Relaxed crystal structures

NaZnF3 (Pnma), relaxed in r2SCAN:
{"group": "Pnma", "cell": {"a": 5.586, "b": 7.718, "c": 5.362}, "sites": [["Na", "4c", 0.0615, 0.25, 0.9818], ["Zn", "4b", 0, 0, 0.5], ["F", "4c", 0.4606, 0.25, 0.109], ["F", "8d", 0.3, 0.0569, 0.6958]]}

Na4LiF5 (Immm), relaxed in r2SCAN:
{"group": "Immm", "cell": {"a": 3.152, "b": 4.528, "c": 15.91}, "sites": [["Li", "2a", 0, 0, 0], ["Na", "4i", 0, 0, 0.1958], ["Na", "4i", 0, 0, 0.4026], ["F", "2d", 0, 0.5, 0], ["F", "4j", 0, 0.5, 0.201], ["F", "4j", 0, 0.5, 0.4107]]}

Na4LiF5 (Imm2), relaxed in r2SCAN:
{"group": "Imm2", "cell": {"a": 3.15, "b": 15.883, "c": 4.561}, "sites": [["Li", "2a", 0, 0, 0.05], ["Na", "4d", 0, 0.1957, 0.0149], ["Na", "4d", 0, 0.4026, 0.0161], ["F", "2a", 0, 0, 0.4782], ["F", "4d", 0, 0.2009, 0.5149], ["F", "4d", 0, 0.4106, 0.5124]]}

NaF (Cmmm), relaxed in r2SCAN:
{"group": "Cmmm", "cell": {"a": 4.533, "b": 10.557, "c": 3.399}, "sites": [["Na", "2a", 0, 0, 0], ["Na", "4j", 0, 0.3541, 0.5], ["F", "2b", 0.5, 0, 0], ["F", "4j", 0, 0.1456, 0.5]]}

NaF (Cmmm), relaxed in r2SCAN:
{"group": "Cmmm", "cell": {"a": 4.567, "b": 23.544, "c": 3.305}, "sites": [["Na", "2a", 0, 0, 0], ["Na", "4j", 0, 0.4316, 0.5], ["Na", "4i", 0, 0.1379, 0], ["Na", "4j", 0, 0.2966, 0.5], ["F", "2b", 0.5, 0, 0], ["F", "4j", 0, 0.0685, 0.5], ["F", "4i", 0, 0.3623, 0], ["F", "4j", 0, 0.2033, 0.5]]}
